Relaxed surfaces of MgPdSb (F-43m)

Miller indices refer to the conventional cell with roughly a = 6.2 Å. A slab's termination, or an adsorbate's site, needn't be the most stable one. Unless it was free, the lattice is the bulk crystal's, which may come from another functional.

A (111) slab (4 Mg, 4 Pd and 4 Sb atoms), relaxed in PBEsol with the first 6 atoms held:
12
Lattice="4.4316 0 0 -2.2158 3.8379 0 0 0 26.9844" pbc="T T F"
Sb 2.216 1.279 10.778
Pd 0 0 11.683
Mg 0 2.559 12.588
Sb 0 0 14.397
Pd 0 2.559 15.301
Mg 2.216 1.279 16.206
Sb 0 2.559 7.36
Pd 2.216 1.279 8.068
Mg 0 0 8.987
Sb 0 2.559 18.09
Pd 2.216 1.279 18.834
Mg 0 0 19.53

A (110) slab (7 Mg, 7 Pd and 7 Sb atoms), relaxed in PBEsol:
21
Lattice="4.4316 0 0 0 6.2672 0 0 0 27.6148" pbc="T T F"
Sb 0 3.119 7.109
Mg 0 0.064 7.277
Pd 2.216 1.668 7.299
Mg 2.216 3.148 9.418
Pd 0 4.668 9.37
Sb 2.216 6.255 9.365
Pd 2.216 1.541 11.598
Sb 0 3.101 11.603
Mg 0 6.245 11.59
Mg 2.216 3.109 13.807
Pd 0 4.672 13.807
Sb 2.216 6.243 13.807
Pd 2.216 1.541 16.017
Sb 0 3.101 16.012
Mg 0 6.245 16.025
Mg 2.216 3.148 18.197
Pd 0 4.668 18.245
Sb 2.216 6.255 18.25
Mg 0 0.064 20.337
Pd 2.216 1.668 20.316
Sb 0 3.119 20.506

A (331) slab (10 Mg, 10 Pd and 10 Sb atoms), relaxed in PBEsol with the first 12 atoms held:
30
Lattice="4.4316 0 0 2.2158 9.6585 0 0 0 27.9791" pbc="T T F"
Sb 4.432 4.067 11.473
Pd 2.216 2.542 11.833
Mg 4.432 1.017 12.192
Sb 2.216 7.625 12.911
Pd 4.432 6.1 13.271
Mg 2.216 4.575 13.63
Sb 2.216 1.525 14.349
Pd 0 0 14.708
Mg 4.432 8.133 15.068
Sb 4.432 5.083 15.787
Pd 2.216 3.558 16.146
Mg 4.432 2.033 16.506
Sb 4.432 2.941 7.252
Pd 2.216 1.619 7.685
Mg 4.432 0.008 7.988
Sb 2.216 6.615 8.577
Pd 4.432 5.079 8.865
Mg 2.216 3.638 9.358
Sb 2.216 0.484 10.061
Pd 2.216 8.601 10.423
Mg 4.432 7.058 10.708
Sb 2.216 8.653 17.238
Pd 4.432 7.126 17.574
Mg 2.216 5.653 17.877
Sb 2.216 2.549 18.765
Pd 4.432 1.072 18.946
Mg 4.432 9.164 19.31
Sb 4.432 6.289 20.188
Pd 2.216 4.791 20.283
Mg 4.432 3.357 20.463

A (100) slab (10 Mg, 10 Pd and 10 Sb atoms), relaxed in PBEsol:
30
Lattice="6.2672 0 0 0 6.2672 0 0 0 29.9881" pbc="T T F"
Pd 1.567 4.7 7.51
Sb 3.186 0.051 8.692
Sb 6.215 3.083 8.692
Mg 6.229 0.037 8.8
Mg 3.172 3.096 8.8
Pd 1.567 1.567 10.273
Pd 4.7 4.7 10.276
Mg 0.003 3.135 11.814
Mg 3.13 6.265 11.814
Sb 3.132 3.135 11.872
Sb 0.002 6.266 11.872
Pd 4.7 1.567 13.41
Pd 1.567 4.7 13.418
Sb 3.134 0 14.994
Mg 6.265 0 14.994
Mg 3.136 3.134 14.994
Sb 6.266 3.134 14.994
Pd 1.567 1.567 16.57
Pd 4.7 4.7 16.578
Sb 0.002 0.001 18.116
Sb 3.132 3.132 18.116
Mg 3.13 0.002 18.174
Mg 0.003 3.132 18.174
Pd 4.7 1.567 19.712
Pd 1.567 4.7 19.715
Mg 3.172 3.171 21.188
Mg 6.229 6.23 21.188
Sb 6.215 3.184 21.296
Sb 3.186 6.216 21.296
Pd 1.567 1.567 22.478

A (311) slab (8 Mg, 8 Pd and 8 Sb atoms), relaxed in PBEsol with the first 10 atoms held:
24
Lattice="4.4316 0 0 -2.2158 7.349 0 0 0 28.9647" pbc="T T F"
Sb 2.216 6.013 11.412
Mg 2.216 0.668 12.357
Pd 0 5.345 12.829
Sb 0 2.672 13.301
Mg 2.216 4.677 14.246
Pd 2.216 2.004 14.719
Sb 0 6.681 15.191
Mg 0 1.336 16.136
Pd 2.216 6.013 16.608
Sb 2.216 3.34 17.081
Pd 2.216 0.531 7.422
Sb 0 5.321 7.696
Mg 2.216 7.314 8.671
Pd 2.216 4.666 9.006
Sb 2.216 2.04 9.526
Mg 0 4.031 10.461
Pd 0 1.364 10.953
Mg 0 5.298 17.985
Pd 0 2.693 18.495
Sb 0 0.053 18.977
Mg 2.216 2.012 19.94
Pd 0 6.549 20.247
Sb 0 3.834 20.987
Mg 2.216 5.492 21.228

A (211) slab (10 Mg, 10 Pd and 10 Sb atoms), relaxed in PBEsol with the first 9 atoms held:
30
Lattice="4.4316 0 0 0 10.8552 0 0 0 27.1129" pbc="T T F"
Mg 2.216 0 12.277
Sb 2.216 5.428 12.277
Pd 2.216 8.141 12.277
Sb 0 1.809 13.556
Pd 0 4.523 13.556
Mg 0 7.237 13.556
Pd 2.216 0.905 14.836
Mg 2.216 3.618 14.836
Sb 2.216 9.046 14.836
Sb 2.216 9.009 7.226
Pd 2.216 0.724 7.398
Pd 0 8.111 8.392
Mg 0 10.798 8.526
Sb 0 5.462 8.563
Sb 2.216 1.837 9.733
Pd 2.216 4.529 9.686
Mg 2.216 7.241 9.715
Pd 0 0.91 11.022
Mg 0 3.626 11.01
Sb 0 9.022 10.974
Mg 0 10.802 16.04
Sb 0 5.486 16.143
Pd 0 8.169 16.136
Pd 2.216 4.512 17.292
Mg 2.216 7.292 17.436
Sb 2.216 1.82 17.46
Mg 0 3.467 18.361
Pd 0 0.705 18.514
Sb 0 8.782 18.833
Mg 2.216 10.365 19.304
